Relaxed structures: Al0.25Ga0.75As0.1875Sb0.8125/InAs on AlSb(001)

Each layer is strained to the substrate's lattice, and an alloy is one quasirandom cell.

Bulk Al0.25Ga0.75As0.1875Sb0.8125, strained in its (001) plane (4 Al, 3 As, 12 Ga and 13 Sb atoms), relaxed in r2SCAN+rVV10:
32
Lattice="8.7186 0 0 0 8.7186 0 0 0 11.8293" pbc="T T T"
Ga 4.333 4.473 0.638
Ga 0.017 4.374 0.706
Ga 4.276 8.626 0.727
Al 0.113 8.707 0.823
Sb 2.191 4.382 2.194
Sb 6.521 4.389 2.186
As 2.209 8.69 2.187
Sb 6.522 8.692 2.187
Al 2.197 2.064 3.587
Ga 2.182 6.632 3.622
Al 6.523 2.161 3.701
Ga 6.538 6.559 3.723
Sb 0.038 2.146 5.189
Sb 4.322 2.146 5.184
Sb 0.032 6.572 5.177
Sb 4.329 6.571 5.176
Ga 4.338 4.363 6.63
Ga 0.021 4.38 6.663
Ga 4.264 8.714 6.736
Ga 0.097 8.697 6.762
Sb 2.201 4.378 8.162
Sb 6.516 4.38 8.159
As 2.201 8.689 8.161
Sb 6.521 8.707 8.162
Al 2.186 2.066 9.523
Ga 6.534 2.168 9.64
Ga 2.267 6.626 9.611
Ga 6.432 6.563 9.709
Sb 0.03 2.152 11.091
Sb 4.331 2.161 11.096
Sb 0.022 6.569 11.075
As 4.319 6.578 11.084

A superlattice of the two layers (7 Al, 28 As, 17 Ga, 24 In and 20 Sb atoms), relaxed in r2SCAN:
96
Lattice="8.7186 0 0 0 8.7186 0 0 0 35.7383" pbc="T T T"
Ga 0.002 4.365 0.717
Ga 4.361 4.372 0.723
Al 0.105 8.717 0.742
Ga 4.273 -0.001 0.775
Sb 6.55 0.002 2.173
Sb 2.177 4.361 2.203
Sb 6.545 4.366 2.237
As 2.172 8.716 2.165
Al 2.166 2.057 3.596
Ga 2.178 6.644 3.589
Al 6.55 2.146 3.735
Ga 6.541 6.58 3.703
Sb 4.325 6.577 5.149
Sb 0.043 2.143 5.226
Sb 4.315 2.142 5.166
Sb 0.035 6.578 5.161
Ga 4.335 4.365 6.607
Ga 0.026 4.393 6.661
Ga 4.262 8.713 6.721
Ga 0.103 8.686 6.766
Sb 6.514 4.381 8.142
Sb 6.519 8.701 8.15
Sb 2.207 4.382 8.152
As 2.205 8.685 8.152
Al 2.188 2.063 9.505
Ga 6.533 2.166 9.623
Ga 2.27 6.629 9.603
Ga 6.428 6.56 9.694
Sb 0.033 2.147 11.071
Sb 4.328 2.156 11.076
Sb 0.023 6.57 11.058
As 4.317 6.579 11.065
Ga 4.32 4.474 12.437
Ga 0.029 4.371 12.509
Ga 4.279 8.621 12.54
Al 0.11 8.704 12.64
Sb 2.196 4.38 14.01
Sb 6.516 4.386 13.951
As 2.213 8.686 13.998
Sb 6.518 8.686 14.005
Al 2.21 2.056 15.399
Ga 2.183 6.635 15.448
Al 6.505 2.184 15.478
Ga 6.535 6.526 15.514
Sb 0.019 2.16 16.918
Sb 4.335 2.162 16.984
Sb 0.015 6.557 16.972
Sb 4.342 6.554 16.982
In 8.711 0.014 18.706
In 0.029 4.344 18.666
In 4.328 4.36 18.696
In 4.365 8.715 18.731
As 2.172 0.003 20.208
As 6.545 0.004 20.218
As 2.17 4.354 20.215
As 6.545 4.354 20.157
In 2.177 2.176 21.715
In 6.54 2.195 21.699
In 2.172 6.54 21.705
In 6.545 6.523 21.689
As 4.363 2.183 23.199
As 8.714 2.183 23.204
As 4.362 6.535 23.187
As 8.714 6.536 23.201
In 8.716 -0.001 24.698
In 0 4.36 24.703
In 4.359 4.362 24.696
In 4.361 8.716 24.691
As 2.182 0 26.194
As 6.537 -0.001 26.192
As 2.181 4.362 26.195
As 6.537 4.362 26.193
In 2.182 2.183 27.694
In 6.538 2.18 27.687
In 2.181 6.538 27.697
In 6.539 6.54 27.691
As 4.364 2.184 29.189
As 8.715 2.185 29.185
As 4.364 6.537 29.19
As 8.716 6.537 29.191
In 0.002 0.004 30.679
In 4.36 0.001 30.68
In 4.377 4.361 30.694
In 8.705 4.359 30.694
As 2.181 0.005 32.173
As 6.54 0.005 32.174
As 2.182 4.358 32.164
As 6.54 4.359 32.224
In 2.186 2.188 33.666
In 6.537 2.156 33.706
In 2.178 6.533 33.654
In 6.543 6.566 33.695
As 0.021 2.168 35.194
As 4.343 2.172 35.199
As 0.021 6.554 35.189
As 4.341 6.557 35.185
